Relaxed structures from a DFT study of atomic H adsorbed on fluorinated rutile SnO2(110), with 4.7 terminal F and 4.7 bridging F per nm²

They can include metastable forms and reference structures, such as a clean host or a free molecule. Learned potentials proposed many of the starting structures, and made any amorphous part.

A slab (F24HO84Sn48, net moment 1 μB), relaxed in r2SCAN+rVV10 with the first 78 atoms held:
157
Lattice="11.7086 0 0 4.0184 10.9974 0 0 0 31" pbc="T T F"
F 2.622 1.834 5.001
F 5.241 3.667 5.001
F 7.865 5.499 5.001
F 10.487 7.33 5.001
F 13.108 9.16 5.001
F 4.019 10.996 5
F 7.162 0.92 5.77
F 9.783 2.751 5.77
F 12.404 4.586 5.769
F 3.317 6.419 5.77
F 5.939 8.251 5.77
F 8.559 10.085 5.769
Sn 11.705 0.003 6.897
Sn 2.618 1.837 6.897
Sn 5.239 3.67 6.898
Sn 7.86 5.502 6.898
Sn 10.481 7.336 6.897
Sn 13.102 9.168 6.897
O 9.626 0.186 7.003
O 4.697 1.655 7.011
O 12.247 2.019 7.004
O 7.318 3.487 7.01
O 3.159 3.853 7.006
O 9.939 5.321 7.011
O 5.781 5.686 7.006
O 12.559 7.154 7.012
O 8.402 7.519 7.005
O 3.473 8.987 7.01
O 11.023 9.352 7.005
O 6.094 10.82 7.011
Sn 5.851 0.004 7.1
Sn 8.472 1.837 7.101
Sn 11.093 3.67 7.098
Sn 13.714 5.503 7.1
Sn 4.627 7.336 7.1
Sn 7.248 9.169 7.099
O 7.161 0.921 8.353
O 9.782 2.755 8.352
O 12.402 4.587 8.352
O 3.316 6.42 8.352
O 5.937 8.254 8.352
O 8.558 10.087 8.352
O 11.704 0.006 8.982
O 2.617 1.838 8.983
O 5.239 3.671 8.984
O 7.86 5.503 8.984
O 10.481 7.336 8.983
O 13.102 9.17 8.983
Sn 1.308 0.92 10.277
Sn 3.929 2.753 10.277
Sn 6.55 4.586 10.278
Sn 9.171 6.419 10.278
Sn 11.792 8.252 10.277
Sn 14.413 10.085 10.277
O 9.217 0.771 10.363
Sn 7.162 0.921 10.416
O 5.106 1.071 10.364
O 11.839 2.604 10.364
Sn 9.783 2.753 10.415
O 7.727 2.903 10.363
O 2.751 4.437 10.364
Sn 12.404 4.586 10.414
O 10.348 4.736 10.364
O 5.373 6.27 10.362
Sn 3.317 6.42 10.415
O 12.969 6.569 10.362
O 7.994 8.103 10.363
Sn 5.938 8.252 10.415
O 3.882 8.402 10.363
O 10.614 9.936 10.362
Sn 8.559 10.085 10.415
O 6.503 10.235 10.362
O 11.706 0.004 11.594
O 2.618 1.837 11.595
O 5.239 3.671 11.595
O 7.86 5.504 11.595
O 10.482 7.336 11.595
O 13.102 9.169 11.594
O 7.161 0.922 12.469
O 9.773 2.749 12.466
O 12.396 4.583 12.452
O 3.322 6.426 12.452
O 5.946 8.261 12.465
O 8.558 10.086 12.468
Sn 11.704 0.006 13.634
Sn 2.616 1.837 13.629
Sn 5.24 3.672 13.629
Sn 7.859 5.505 13.635
Sn 10.478 7.338 13.629
Sn 13.102 9.173 13.628
O 9.65 0.157 13.717
O 4.671 1.692 13.723
O 12.267 1.988 13.709
O 7.296 3.524 13.718
O 3.181 3.823 13.704
O 9.914 5.353 13.711
Sn 13.713 5.505 13.735
O 5.804 5.657 13.709
O 12.538 7.187 13.705
O 8.423 7.486 13.717
O 3.451 9.022 13.71
O 11.047 9.318 13.722
O 6.068 10.853 13.719
Sn 5.85 0.006 13.781
Sn 8.469 1.838 13.79
Sn 11.083 3.665 13.756
Sn 4.636 7.345 13.755
Sn 7.249 9.172 13.79
O 7.162 0.924 15.094
O 9.794 2.765 15.105
O 12.402 4.588 15.052
O 3.316 6.422 15.051
O 5.923 8.246 15.105
O 8.556 10.087 15.095
O 11.703 0.007 15.729
O 2.598 1.85 15.713
O 5.234 3.694 15.713
O 7.857 5.507 15.729
O 10.483 7.319 15.713
O 13.118 9.163 15.713
Sn 3.936 2.743 16.94
Sn 11.78 8.27 16.94
Sn 1.31 0.922 16.974
Sn 6.548 4.584 16.975
Sn 9.168 6.428 16.974
Sn 14.406 10.091 16.974
O 9.242 0.746 17.093
O 5.083 1.103 17.069
O 7.707 2.942 17.092
O 2.77 4.413 17.06
Sn 12.405 4.592 17.088
Sn 3.311 6.42 17.085
O 12.948 6.601 17.059
O 8.009 8.071 17.093
O 10.633 9.91 17.07
O 6.474 10.267 17.093
Sn 7.159 0.924 17.173
O 11.885 2.607 17.155
Sn 9.778 2.755 17.184
O 10.362 4.785 17.155
O 5.353 6.227 17.158
Sn 5.938 8.257 17.184
O 3.831 8.405 17.157
Sn 8.557 10.089 17.173
F 11.703 0.008 18.312
F 2.626 1.86 18.303
F 5.215 3.67 18.304
F 7.858 5.507 18.313
F 10.501 7.342 18.303
F 13.09 9.153 18.304
F 7.161 0.926 19.075
F 9.828 2.791 19.089
F 12.763 4.843 19.116
F 2.945 6.165 19.124
F 5.888 8.223 19.089
F 8.554 10.088 19.075
H 13.718 5.511 19.217

A slab (F24HO84Sn48, net moment 1 μB), relaxed in r2SCAN+rVV10 with the first 78 atoms held:
157
Lattice="11.7086 0 0 4.0184 10.9974 0 0 0 31" pbc="T T F"
F 2.622 1.834 5.001
F 5.241 3.667 5.001
F 7.865 5.499 5.001
F 10.487 7.33 5.001
F 13.108 9.16 5.001
F 4.019 10.996 5
F 7.162 0.92 5.77
F 9.783 2.751 5.77
F 12.404 4.586 5.769
F 3.317 6.419 5.77
F 5.939 8.251 5.77
F 8.559 10.085 5.769
Sn 11.705 0.003 6.897
Sn 2.618 1.837 6.897
Sn 5.239 3.67 6.898
Sn 7.86 5.502 6.898
Sn 10.481 7.336 6.897
Sn 13.102 9.168 6.897
O 9.626 0.186 7.003
O 4.697 1.655 7.011
O 12.247 2.019 7.004
O 7.318 3.487 7.01
O 3.159 3.853 7.006
O 9.939 5.321 7.011
O 5.781 5.686 7.006
O 12.559 7.154 7.012
O 8.402 7.519 7.005
O 3.473 8.987 7.01
O 11.023 9.352 7.005
O 6.094 10.82 7.011
Sn 5.851 0.004 7.1
Sn 8.472 1.837 7.101
Sn 11.093 3.67 7.098
Sn 13.714 5.503 7.1
Sn 4.627 7.336 7.1
Sn 7.248 9.169 7.099
O 7.161 0.921 8.353
O 9.782 2.755 8.352
O 12.402 4.587 8.352
O 3.316 6.42 8.352
O 5.937 8.254 8.352
O 8.558 10.087 8.352
O 11.704 0.006 8.982
O 2.617 1.838 8.983
O 5.239 3.671 8.984
O 7.86 5.503 8.984
O 10.481 7.336 8.983
O 13.102 9.17 8.983
Sn 1.308 0.92 10.277
Sn 3.929 2.753 10.277
Sn 6.55 4.586 10.278
Sn 9.171 6.419 10.278
Sn 11.792 8.252 10.277
Sn 14.413 10.085 10.277
O 9.217 0.771 10.363
Sn 7.162 0.921 10.416
O 5.106 1.071 10.364
O 11.839 2.604 10.364
Sn 9.783 2.753 10.415
O 7.727 2.903 10.363
O 2.751 4.437 10.364
Sn 12.404 4.586 10.414
O 10.348 4.736 10.364
O 5.373 6.27 10.362
Sn 3.317 6.42 10.415
O 12.969 6.569 10.362
O 7.994 8.103 10.363
Sn 5.938 8.252 10.415
O 3.882 8.402 10.363
O 10.614 9.936 10.362
Sn 8.559 10.085 10.415
O 6.503 10.235 10.362
O 11.706 0.004 11.594
O 2.618 1.837 11.595
O 5.239 3.671 11.595
O 7.86 5.504 11.595
O 10.482 7.336 11.595
O 13.102 9.169 11.594
O 7.168 0.924 12.453
O 9.792 2.759 12.465
O 12.403 4.585 12.468
O 3.317 6.419 12.468
O 5.929 8.245 12.465
O 8.552 10.079 12.453
Sn 11.706 0.002 13.634
Sn 2.616 1.835 13.629
Sn 5.24 3.67 13.629
Sn 7.861 5.501 13.635
Sn 10.481 7.332 13.629
Sn 13.105 9.167 13.628
Sn 5.851 0.002 13.735
O 9.651 0.154 13.709
O 4.675 1.684 13.705
O 12.269 1.983 13.718
O 7.298 3.519 13.709
O 3.185 3.815 13.722
O 9.914 5.35 13.718
O 5.807 5.652 13.718
O 12.536 7.187 13.722
O 8.424 7.483 13.711
O 3.452 9.019 13.717
O 11.046 9.318 13.705
O 6.07 10.848 13.71
Sn 8.483 1.842 13.755
Sn 11.096 3.67 13.789
Sn 13.715 5.501 13.78
Sn 4.625 7.333 13.789
Sn 7.239 9.16 13.757
O 7.163 0.919 15.05
O 9.77 2.743 15.105
O 12.403 4.583 15.094
O 3.318 6.418 15.094
O 5.95 8.259 15.105
O 8.559 10.082 15.053
O 11.705 0.002 15.728
O 2.621 1.815 15.713
O 5.257 3.658 15.713
O 7.861 5.499 15.729
O 10.464 7.343 15.713
O 13.1 9.186 15.713
Sn 3.92 2.764 16.94
Sn 11.802 8.235 16.94
Sn 1.308 0.922 16.974
Sn 6.545 4.585 16.974
Sn 9.176 6.414 16.974
Sn 14.414 10.076 16.974
Sn 7.159 0.915 17.083
O 5.088 1.096 17.059
O 11.857 2.566 17.093
O 2.772 4.404 17.07
O 10.322 4.761 17.093
O 5.4 6.238 17.093
O 12.95 6.595 17.069
O 3.865 8.433 17.092
O 10.636 9.905 17.061
Sn 8.563 10.084 17.09
O 9.201 0.722 17.157
Sn 9.786 2.752 17.183
O 7.679 2.899 17.157
Sn 12.405 4.584 17.172
Sn 3.317 6.416 17.172
O 8.043 8.099 17.156
Sn 5.936 8.247 17.183
O 6.519 10.277 17.155
F 11.706 0 18.312
F 2.641 1.836 18.303
F 5.229 3.647 18.304
F 7.861 5.499 18.313
F 10.492 7.352 18.304
F 13.082 9.162 18.304
F 6.794 0.663 19.124
F 9.734 2.718 19.088
F 12.402 4.584 19.075
F 3.318 6.418 19.075
F 5.985 8.284 19.088
F 8.922 10.337 19.116
H 5.863 0.011 19.218
